Relaxed crystal structures

Pb26BeS27 (R3m), relaxed in r2SCAN+rVV10:
{"group": "R3m", "cell": {"a": 12.559, "c": 31.066}, "sites": [["Be", "3a", 0, 0, 0.0408], ["Pb", "3a", 0, 0, 0.3333], ["Pb", "3a", 0, 0, 0.6674], ["Pb", "18c", 0.33, 0.0026, -0.0007], ["Pb", "9b", 0.2232, 0.7768, 0.1101], ["Pb", "9b", 0.5549, 0.4451, 0.1111], ["Pb", "9b", 0.8868, 0.1132, 0.1131], ["Pb", "9b", 0.1095, 0.8905, 0.8901], ["Pb", "9b", 0.4446, 0.5554, 0.8894], ["Pb", "9b", 0.7787, 0.2213, 0.8899], ["S", "3a", 0, 0, 0.1669], ["S", "3a", 0, 0, 0.4897], ["S", "3a", 0, 0, 0.8329], ["S", "18c", 0.3303, -0.0004, 0.4999], ["S", "9b", 0.093, 0.907, 0.0504], ["S", "9b", 0.4451, 0.5549, 0.0543], ["S", "9b", 0.7781, 0.2219, 0.0554], ["S", "9b", 0.2216, 0.7784, 0.944], ["S", "9b", 0.5543, 0.4457, 0.9462], ["S", "9b", 0.8835, 0.1165, 0.941]]}

Pb26BeS27 (R3m), relaxed in r2SCAN:
{"group": "R3m", "cell": {"a": 12.628, "c": 31.241}, "sites": [["Be", "3a", 0, 0, 0.0421], ["Pb", "3a", 0, 0, 0.3334], ["Pb", "3a", 0, 0, 0.6675], ["Pb", "18c", 0.3307, 0.003, -0.0008], ["Pb", "9b", 0.2238, 0.7762, 0.1103], ["Pb", "9b", 0.5548, 0.4452, 0.1112], ["Pb", "9b", 0.8869, 0.1131, 0.113], ["Pb", "9b", 0.1097, 0.8903, 0.8901], ["Pb", "9b", 0.4445, 0.5555, 0.8894], ["Pb", "9b", 0.7791, 0.2209, 0.8898], ["S", "3a", 0, 0, 0.1672], ["S", "3a", 0, 0, 0.4893], ["S", "3a", 0, 0, 0.8329], ["S", "18c", 0.3299, -0.0008, 0.5001], ["S", "9b", 0.0926, 0.9074, 0.0511], ["S", "9b", 0.445, 0.555, 0.0544], ["S", "9b", 0.7782, 0.2218, 0.0554], ["S", "9b", 0.2216, 0.7784, 0.944], ["S", "9b", 0.554, 0.446, 0.9467], ["S", "9b", 0.8827, 0.1173, 0.9407]]}

Pb26NiS27 (R3m), relaxed in r2SCANh:
{"group": "R3m", "cell": {"a": 12.566, "c": 30.936}, "sites": [["Ni", "3a", 0, 0, 0.0199], ["Pb", "3a", 0, 0, 0.3333], ["Pb", "3a", 0, 0, 0.667], ["Pb", "18c", 0.3297, 0.0008, -0.0004], ["Pb", "9b", 0.2241, 0.7759, 0.1113], ["Pb", "9b", 0.5552, 0.4448, 0.111], ["Pb", "9b", 0.8889, 0.1111, 0.1113], ["Pb", "9b", 0.1097, 0.8903, 0.89], ["Pb", "9b", 0.4447, 0.5553, 0.8891], ["Pb", "9b", 0.7811, 0.2189, 0.8909], ["S", "3a", 0, 0, 0.1665], ["S", "3a", 0, 0, 0.4925], ["S", "3a", 0, 0, 0.8331], ["S", "18c", 0.3317, -0.0002, 0.4999], ["S", "9b", 0.0972, 0.9028, 0.0496], ["S", "9b", 0.4445, 0.5555, 0.0552], ["S", "9b", 0.7782, 0.2218, 0.0554], ["S", "9b", 0.2218, 0.7782, 0.9442], ["S", "9b", 0.5553, 0.4447, 0.9447], ["S", "9b", 0.8887, 0.1113, 0.9439]]}

Pb26BeS27 (P3m1), relaxed in r2SCAN+rVV10:
{"group": "P3m1", "cell": {"a": 12.555, "c": 10.36}, "sites": [["Be", "1a", 0, 0, 0.1216], ["Pb", "1b", "1/3", "2/3", 0.0033], ["Pb", "1c", "2/3", "1/3", 0.0046], ["Pb", "6e", 0.3286, 0.0027, -0.0015], ["Pb", "3d", 0.2235, 0.7765, 0.3324], ["Pb", "3d", 0.5553, 0.4447, 0.3348], ["Pb", "3d", 0.887, 0.113, 0.3411], ["Pb", "3d", 0.1098, 0.8902, 0.6733], ["Pb", "3d", 0.4458, 0.5542, 0.6721], ["Pb", "3d", 0.778, 0.222, 0.6677], ["S", "1a", 0, 0, 0.4955], ["S", "1b", "1/3", "2/3", 0.4793], ["S", "1c", "2/3", "1/3", 0.4864], ["S", "6e", 0.3335, -0.0023, 0.4993], ["S", "3d", 0.0933, 0.9067, 0.1507], ["S", "3d", 0.4436, 0.5564, 0.163], ["S", "3d", 0.7774, 0.2226, 0.1621], ["S", "3d", 0.2212, 0.7788, 0.8303], ["S", "3d", 0.5533, 0.4467, 0.8331], ["S", "3d", 0.8843, 0.1157, 0.8255]]}

Pb26SiS27 (R3m), relaxed in r2SCAN+rVV10:
{"group": "R3m", "cell": {"a": 12.573, "c": 31}, "sites": [["Si", "3a", 0, 0, 0.0149], ["Pb", "3a", 0, 0, 0.3338], ["Pb", "3a", 0, 0, 0.668], ["Pb", "18c", 0.3312, 0.002, -0.0004], ["Pb", "9b", 0.2224, 0.7776, 0.1104], ["Pb", "9b", 0.555, 0.445, 0.1114], ["Pb", "9b", 0.8876, 0.1124, 0.1137], ["Pb", "9b", 0.1093, 0.8907, 0.8908], ["Pb", "9b", 0.4447, 0.5553, 0.8898], ["Pb", "9b", 0.7781, 0.2219, 0.8898], ["S", "3a", 0, 0, 0.1671], ["S", "3a", 0, 0, 0.49], ["S", "3a", 0, 0, 0.8329], ["S", "18c", 0.3318, 0.0004, 0.4996], ["S", "9b", 0.0954, 0.9046, 0.0509], ["S", "9b", 0.4453, 0.5547, 0.0542], ["S", "9b", 0.7782, 0.2218, 0.0554], ["S", "9b", 0.2217, 0.7783, 0.944], ["S", "9b", 0.5548, 0.4452, 0.9455], ["S", "9b", 0.8829, 0.1171, 0.9411]]}

Pb26HgS27 (Fm-3m), relaxed in r2SCAN+rVV10:
{"group": "Fm-3m", "cell": {"a": 17.791}, "sites": [["Pb", "24e", 0.3321, 0, 0], ["Pb", "32f", 0.3334, 0.3334, 0.3334], ["Pb", "48h", 0, 0.1657, 0.1657], ["Hg", "4a", 0, 0, 0], ["S", "4b", 0.5, 0.5, 0.5], ["S", "24e", 0.1603, 0, 0], ["S", "32f", 0.1665, 0.1665, 0.1665], ["S", "48i", 0.5, 0.1662, 0.1662]]}

Pb26BeS27 (R3m), no spin, relaxed in r2SCAN+rVV10:
{"group": "R3m", "cell": {"a": 12.559, "c": 31.066}, "sites": [["Be", "3a", 0, 0, 0.0409], ["Pb", "3a", 0, 0, 0.3333], ["Pb", "3a", 0, 0, 0.6674], ["Pb", "18c", 0.33, 0.0026, -0.0007], ["Pb", "9b", 0.2232, 0.7768, 0.1101], ["Pb", "9b", 0.5549, 0.4451, 0.1111], ["Pb", "9b", 0.8868, 0.1132, 0.1131], ["Pb", "9b", 0.1095, 0.8905, 0.8901], ["Pb", "9b", 0.4446, 0.5554, 0.8894], ["Pb", "9b", 0.7787, 0.2213, 0.8899], ["S", "3a", 0, 0, 0.1669], ["S", "3a", 0, 0, 0.4897], ["S", "3a", 0, 0, 0.8329], ["S", "18c", 0.3303, -0.0004, 0.4999], ["S", "9b", 0.093, 0.907, 0.0505], ["S", "9b", 0.4451, 0.5549, 0.0543], ["S", "9b", 0.7782, 0.2218, 0.0554], ["S", "9b", 0.2216, 0.7784, 0.944], ["S", "9b", 0.5543, 0.4457, 0.9462], ["S", "9b", 0.8835, 0.1165, 0.941]]}

Pb26BeS27 (Imm2), relaxed in r2SCAN+rVV10:
{"group": "Imm2", "cell": {"a": 12.536, "b": 17.733, "c": 12.636}, "sites": [["Be", "2a", 0, 0, 0.0655], ["Pb", "2a", 0, 0, 0.342], ["Pb", "2a", 0, 0, 0.6701], ["Pb", "4c", 0.3306, 0, 0.0001], ["Pb", "4c", 0.3298, 0, 0.3298], ["Pb", "4c", 0.334, 0, 0.6696], ["Pb", "4d", 0, 0.3389, -0.0003], ["Pb", "4d", 0, 0.3331, 0.3351], ["Pb", "4d", 0, 0.3331, 0.6689], ["Pb", "8e", 0.3318, 0.3329, 0.0024], ["Pb", "8e", 0.3376, 0.3401, 0.34], ["Pb", "8e", 0.3369, 0.3357, 0.6667], ["S", "4c", 0.1455, 0, 0.1585], ["S", "4c", 0.1704, 0, 0.502], ["S", "4c", 0.1777, 0, 0.822], ["S", "8e", 0.1639, 0.3336, 0.1649], ["S", "8e", 0.1682, 0.3338, 0.5], ["S", "8e", 0.1672, 0.3339, 0.8324], ["S", "2b", 0, 0.5, -0.0191], ["S", "2b", 0, 0.5, 0.3412], ["S", "2b", 0, 0.5, 0.6644], ["S", "4d", 0, 0.1185, 0.0009], ["S", "4d", 0, 0.1666, 0.334], ["S", "4d", 0, 0.166, 0.6672]]}

Pb26BeS27 (I4/mmm), relaxed in r2SCAN+rVV10:
{"group": "I4/mmm", "cell": {"a": 12.533, "c": 17.79}, "sites": [["Pb", "4e", 0, 0, 0.3283], ["Pb", "8h", 0.3345, 0.3345, 0], ["Pb", "8i", 0.3244, 0, 0], ["Pb", "16m", 0.1638, 0.1638, 0.165], ["Pb", "16n", 0, 0.3331, 0.3337], ["Be", "2a", 0, 0, 0], ["S", "2b", 0, 0, 0.5], ["S", "4e", 0, 0, 0.1654], ["S", "8h", 0.1339, 0.1339, 0], ["S", "8j", 0.1701, 0.5, 0], ["S", "16m", 0.1664, 0.1664, 0.3341], ["S", "16n", 0, 0.3324, 0.1662]]}
